Relaxed point defects in CuSn2AlAs4 (I-4)

Each is one defect in a periodic cell, named by the atoms that it adds and removes. Nearby atoms may have rearranged, and its site needn't be the most stable one. Unless it was free, the lattice is the bulk crystal's, which may come from another functional.

One Cu vacancy (Al8As32Cu7Sn16), relaxed in r2SCAN:
63
Lattice="-11.6437 0 0 0 -11.6437 0 17.4656 17.4656 11.7083" pbc="T T T"
Sn -8.771 -8.763 0.034
Cu -5.822 -5.822 0
Sn -2.873 -2.881 0.034
Cu -5.822 0 0.006
As -1.205 -1.315 1.334
As 1.205 1.315 1.334
As -1.271 -7.252 1.41
As -7.106 -7.24 1.41
As -4.538 -4.404 1.41
As 1.271 -4.392 1.41
As -7.112 -1.412 1.421
As -4.531 1.412 1.421
Sn -2.903 -5.83 2.917
Sn 2.903 -5.814 2.917
Al -5.825 -2.909 2.921
Al -0.041 -2.869 2.889
Sn -2.88 -0.03 2.906
Sn 2.88 0.03 2.906
Al -5.819 2.909 2.921
Al 0.041 2.869 2.889
As -1.494 -4.182 4.428
As 4.322 -4.187 4.437
As -4.323 -1.637 4.434
As 1.494 -1.637 4.425
As -1.494 1.637 4.425
As 4.323 1.637 4.434
As -4.322 4.187 4.437
As 1.494 4.182 4.428
Sn 0 0 5.847
Cu 2.904 -2.909 5.854
Sn 5.822 0 5.854
Cu -2.904 2.909 5.854
Cu 2.913 2.918 5.854
Sn 0 5.822 5.854
Sn 5.822 5.822 5.862
Cu 8.731 8.725 5.854
As 1.635 1.5 7.271
As 7.458 1.499 7.274
As 4.184 4.328 7.284
As 10.004 4.328 7.281
As 1.64 7.315 7.281
As 7.459 7.315 7.284
As 4.185 10.145 7.274
As 10.009 10.144 7.271
Sn 5.852 2.942 8.802
Sn 11.651 2.919 8.791
Al 8.69 5.781 8.819
Al 2.953 5.862 8.819
Sn 5.792 8.702 8.802
Sn 11.636 8.725 8.791
Al 2.912 11.647 8.787
Al 8.731 11.641 8.787
As 13.074 4.551 10.299
As 10.214 7.092 10.299
As 7.234 10.353 10.288
As 13.061 10.359 10.299
As 4.41 12.934 10.288
As 10.226 12.928 10.299
As 7.136 4.617 10.374
As 4.507 7.027 10.374
Sn 14.585 8.694 11.674
Cu 5.822 11.644 11.703
Sn 8.702 14.593 11.674
